Relaxed crystal structures

AgInTe2 (I-42d), relaxed in PBEsol:
{"group": "I-42d", "cell": {"a": 6.431, "c": 12.77}, "sites": [["Ag", "4a", 0, 0, 0], ["In", "4b", 0, 0, 0.5], ["Te", "8d", 0.2413, 0.25, 0.125]]}

TlAgS2 (I-42d), relaxed in HSE06:
{"group": "I-42d", "cell": {"a": 5.942, "c": 11.687}, "sites": [["Ag", "4a", 0, 0, 0], ["Tl", "4b", 0, 0, 0.5], ["S", "8d", 0.2536, 0.25, 0.125]]}

TlAgSe2 (I-42d), relaxed in HSE06:
{"group": "I-42d", "cell": {"a": 6.193, "c": 12.236}, "sites": [["Ag", "4a", 0, 0, 0], ["Tl", "4b", 0, 0, 0.5], ["Se", "8d", 0.2485, 0.25, 0.125]]}

AgInTe2 (P-4m2), relaxed in HSE06:
{"group": "P-4m2", "cell": {"a": 4.544, "c": 6.609}, "sites": [["Ag", "1a", 0, 0, 0], ["In", "1c", 0.5, 0.5, 0.5], ["Te", "2g", 0, 0.5, 0.2467]]}

AgInPo2 (I-42d), relaxed in HSE06:
{"group": "I-42d", "cell": {"a": 6.743, "c": 13.2}, "sites": [["Ag", "4a", 0, 0, 0], ["In", "4b", 0, 0, 0.5], ["Po", "8d", 0.2471, 0.25, 0.125]]}

TlAgS2 (Pmc21), relaxed in HSE06:
{"group": "Pmc2_1", "cell": {"a": 4.121, "b": 7.309, "c": 6.846}, "sites": [["Ag", "2a", 0, 0.3326, 0], ["Tl", "2b", 0.5, 0.8402, -0.0066], ["S", "2a", 0, 0.3344, 0.375], ["S", "2b", 0.5, 0.8346, 0.3659]]}

AgScTe2 (I-42d), relaxed in HSE06:
{"group": "I-42d", "cell": {"a": 6.498, "c": 13.016}, "sites": [["Ag", "4a", 0, 0, 0], ["Sc", "4b", 0, 0, 0.5], ["Te", "8d", 0.2555, 0.25, 0.125]]}
